Relaxed structures from a DFT study of the aqueous oxidation of the Si-Si bond of SiH2(SiH3)-SiH3 (a cluster model of silicon) by H2O2 with HCl; 3 further explicit waters, its parts already together, one-step oxidation

They can include metastable forms and fragments. Learned potentials proposed many of the starting structures.

The reactants' complex (1 Cl, 17 H, 5 O and 3 Si atoms, singlet), relaxed in B3LYP-D4 in a continuum of water:
26
pbc="F F F"
Si 1.037 0.263 3.219
Si -0.14 1.696 1.771
Si -2.452 1.32 1.897
O 2.169 0.708 -1.64
O 2.535 -0.28 -0.665
Cl 0.056 -1.83 0.343
O 0.488 -2.756 -2.632
O -1.667 0.032 -1.481
O 0.228 -0.269 -3.155
H 1.381 1.013 4.46
H 2.306 -0.216 2.614
H 0.215 -0.906 3.618
H 0.335 1.568 0.37
H 0.114 3.106 2.19
H -2.924 1.658 3.268
H -2.788 -0.102 1.631
H -3.196 2.173 0.931
H 1.875 1.469 -1.102
H 1.672 -0.712 -0.406
H -1.273 -0.565 -0.797
H 1.378 -3.117 -2.775
H 0.401 -2.65 -1.653
H 0.988 0.152 -2.647
H -2.511 -0.38 -1.727
H -0.607 -0.091 -2.568
H 0.379 -1.287 -3.064

The products' complex (1 Cl, 17 H, 5 O and 3 Si atoms, singlet), relaxed in B3LYP-D4 in a continuum of water:
26
pbc="F F F"
Si -1.46 -0.196 -1.81
Si -1.467 1.993 -0.941
Si 0.249 2.926 1.448
O -0.083 2.348 -0.074
O 2.169 0.873 -0.889
Cl -1.184 -0.364 1.73
O 1.626 -0.897 0.89
O 1.338 -3.213 -0.104
O -1.266 -3.304 0.611
H -1.575 -0.114 -3.295
H -0.208 -0.922 -1.496
H -2.627 -0.967 -1.316
H -2.648 2.236 -0.075
H -1.518 2.972 -2.06
H 0.857 4.272 1.295
H 1.222 2.03 2.107
H -0.998 3.039 2.236
H 1.566 -1.834 0.441
H 2.995 1.356 -0.723
H 1.449 1.521 -0.733
H 1.884 -0.203 0.177
H 0.684 -0.673 1.199
H 1.396 -3.211 -1.073
H 0.374 -3.349 0.105
H -1.333 -2.404 1.01
H -1.444 -3.916 1.341
